Relaxed point defects in Si3Ir2S3 (R-3)

Each is one defect in a periodic cell, named by the atoms that it adds and removes. Nearby atoms may have rearranged, and its site needn't be the most stable one. Unless it was free, the lattice is the bulk crystal's, which may come from another functional.

One Ir vacancy (Ir15S24Si24, net moment 1 μB), relaxed in r2SCAN:
63
Lattice="5.7521 9.9629 0 0 -19.9258 0 5.7521 3.321 -9.5135" pbc="T T T"
Si 7.737 -10.164 -9.425
Si 10.315 -1.612 -9.413
Si 10.679 1.806 -9.43
Si 9.477 -4.549 -8.55
Si 8.549 4.014 -8.581
Si 10.701 10.502 -8.59
Ir 5.692 -13.29 -8.357
Ir 5.758 -3.33 -8.398
Ir 8.647 1.712 -8.368
Ir 8.667 -8.357 -8.34
S 7.834 -12.057 -8.188
S 6.526 -7.132 -8.192
S 8.628 -0.756 -8.224
S 7.811 -3.654 -7.165
S 6.492 1.447 -7.189
S 7.043 4.934 -7.159
S 9.465 -6.338 -7.137
S 4.467 -4.957 -7.129
S 5.037 -1.39 -7.118
S 4.996 -12.841 -6.052
S 8.605 -9.223 -6.068
S 9.405 1.974 -6.055
Ir 5.794 -6.667 -5.922
Ir 5.753 3.322 -5.887
Ir 8.627 8.241 -5.914
Si 7.733 -5.366 -5.754
Si 6.491 -0.357 -5.75
Si 8.718 5.934 -5.705
Si 6.576 -11.833 -4.862
Si 6.894 -8.366 -4.856
Si 3.595 -9.947 -4.672
Si 4.578 1.728 -4.656
Si 7.756 3.112 -4.697
Si 4.937 5.186 -4.719
Si 4.959 -6.107 -3.825
Si 3.748 -1.255 -3.814
Ir 2.891 -14.814 -3.653
Si 2.936 -12.444 -3.722
Ir 5.748 -10.006 -3.637
Ir 2.919 -5.045 -3.607
Ir 5.692 -0.001 -3.594
S 2.891 -17.291 -3.437
S 7.801 1.229 -3.395
S 6.539 6.146 -3.421
S 5.001 -8.055 -2.377
S 6.5 -5.231 -2.408
S 3.715 -3.023 -2.394
S 7.059 -1.695 -2.37
S 2.04 -0.299 -2.389
S 4.527 -11.566 -2.286
S 2.856 -5.912 -1.335
S 4.967 0.482 -1.331
S 3.68 5.425 -1.345
Ir 2.862 -8.361 -1.154
Ir 2.836 1.717 -1.172
Ir 5.823 6.642 -1.158
Ir 5.755 -3.325 -1.132
Si 0.789 -17.153 -0.939
Si 2.963 -10.644 -0.9
Si 2.015 -2.087 -0.948
Si 0.832 -8.457 -0.082
Si 1.201 -5.012 -0.07
Si 3.774 3.519 -0.095
